Computed properties of La2CuAuZn4Sn2 (Amm2)

La2CuAuZn4Sn2 was derived from LaAuZn2Ge (I4mm; itself a constructed crystal) by replacing 50% of the Au by Cu in an ordered pattern, then replacing Ge by Sn.

The geometry is from r2SCAN (500 eV cutoff) under symmetry constraints. Values from the hybrid HSE06, PBEsol and the machine-learned potential PET-OMAD-S follow a separate relaxation.

Computing times, on virtual CPUs of a shared AMD EPYC server
Method | k-points | One run
r2SCAN | 6×5×6 | 1.8 min on 1 CPU
PBEsol | 6×5×6 | 74 s on 1 CPU
r2SCAN+D3(BJ) | 6×5×6 | 1.8 min on 4 CPUs
HISS | 6×5×6 | 86 s on 8 CPUs
HSE06 | 6×5×6 | 91 s on 8 CPUs
PET-OMAD-S | n/a | under 1 s on 1 CPU
One run is the wall time to compute the 10-atom cell from scratch, at fixed geometry with those k-points, plus any analysis of its bands, orbitals and charges, which differs between methods.

HSE06 tends to make a metal's bands too wide and its moments too large, so a GGA is often nearer to measurement. The density of states is a broadened average over interpolated bands, and can be 20% or more from the value at the Fermi level itself.

The crystal is orthorhombic (Amm2). Its primitive cell in extended XYZ format, in Å:
10
Lattice="6.2277 0 0 0 6.2215 0 -3.1138 0 5.5007" pbc="T T T"
Zn -1.429 4.564 2.748
Zn 1.429 1.657 2.748
Zn 1.429 4.564 2.748
Zn -1.429 1.657 2.748
Sn 0 0 4.396
Sn 3.114 3.111 4.365
La 0 0 0.119
La 3.114 3.111 0.233
Cu 0 3.111 1.399
Au 3.114 0 1.649

At 0 K, r2SCAN finds no imaginary vibration at the zone centre.

Property | r2SCAN | HSE06 | PBEsol | PET-OMAD-S
Formation energy (eV/atom) | −0.520 | −0.528 | −0.479 | −0.469
Volume per atom (Å³) | 21.31 | 21.66 | 20.68 | 20.68
Bulk modulus (GPa) | n/a | n/a | 82 | 78
Density of states within 0.4 eV of E_F (states/eV per atom) | 0.38 | 0.33 | 0.42 | n/a
Shear modulus (GPa) | n/a | n/a | 33 | 28
Debye temperature from elasticity (K) | n/a | n/a | 243 | 223

It has no band gap in r2SCAN. It has none in HISS or HSE06 either.